Relaxed crystal structures

YRuAl3 (Pm-3m), relaxed in r2SCAN:
{"group": "Pm-3m", "cell": {"a": 6.411}, "sites": [["Y", "3c", 0, 0.5, 0.5], ["Ru", "3d", 0.5, 0, 0], ["Al", "1b", 0.5, 0.5, 0.5], ["Al", "8g", 0.2089, 0.2089, 0.2089]]}

YNiAl3 (Pnma), relaxed in r2SCAN:
{"group": "Pnma", "cell": {"a": 8.12, "b": 4.029, "c": 10.603}, "sites": [["Y", "4c", 0.314, 0.25, -0.0083], ["Ni", "4c", 0.8933, 0.25, 0.8572], ["Al", "4c", 0.9456, 0.25, 0.0833], ["Al", "4c", 0.1436, 0.25, 0.2771], ["Al", "4c", 0.1153, 0.25, 0.7164]]}

YScSi3 (Cmcm), relaxed in r2SCAN:
{"group": "Cmcm", "cell": {"a": 4.015, "b": 24.046, "c": 3.846}, "sites": [["Y", "4c", 0, 0.4278, 0.25], ["Sc", "4c", 0, 0.7035, 0.25], ["Si", "4c", 0, 0.0263, 0.25], ["Si", "4c", 0, 0.1232, 0.25], ["Si", "4c", 0, 0.817, 0.25]]}

YScSi3 (Cmcm), relaxed in r2SCAN:
{"group": "Cmcm", "cell": {"a": 3.835, "b": 23.778, "c": 4.066}, "sites": [["Y", "4c", 0, 0.4265, 0.25], ["Sc", "4c", 0, 0.7966, 0.25], ["Si", "4c", 0, 0.0237, 0.25], ["Si", "4c", 0, 0.1221, 0.25], ["Si", "4c", 0, 0.6822, 0.25]]}

YScSi3 (Pmma), relaxed in r2SCAN:
{"group": "Pmma", "cell": {"a": 7.487, "b": 4.023, "c": 6.286}, "sites": [["Sc", "2a", 0, 0, 0], ["Y", "2e", 0.25, 0, 0.4682], ["Si", "2f", 0.25, 0.5, 0.1023], ["Si", "4j", 0.9707, 0.5, 0.3075]]}

YScSi3 (Pmmn), relaxed in r2SCAN:
{"group": "Pmmn", "origin": 2, "cell": {"a": 3.931, "b": 3.703, "c": 13.364}, "sites": [["Y", "2b", 0.25, 0.75, 0.8234], ["Sc", "2a", 0.25, 0.25, 0.5829], ["Si", "2a", 0.25, 0.25, 0.0035], ["Si", "2b", 0.25, 0.75, 0.2625], ["Si", "2a", 0.25, 0.25, 0.3738]]}

YScAl3 (Pmmn), relaxed in r2SCAN:
{"group": "Pmmn", "origin": 2, "cell": {"a": 3.355, "b": 4.344, "c": 14.882}, "sites": [["Y", "2b", 0.25, 0.75, 0.8245], ["Sc", "2a", 0.25, 0.25, 0.5659], ["Al", "2a", 0.25, 0.25, -0.0157], ["Al", "2b", 0.25, 0.75, 0.2664], ["Al", "2a", 0.25, 0.25, 0.3638]]}

YScSi3 (Fmmm), relaxed in r2SCAN:
{"group": "Fmmm", "cell": {"a": 7.632, "b": 12.694, "c": 7.959}, "sites": [["Y", "8i", 0, 0, 0.2348], ["Sc", "8f", 0.25, 0.25, 0.25], ["Si", "8h", 0, 0.1914, 0], ["Si", "16o", 0.2714, 0.0951, 0]]}
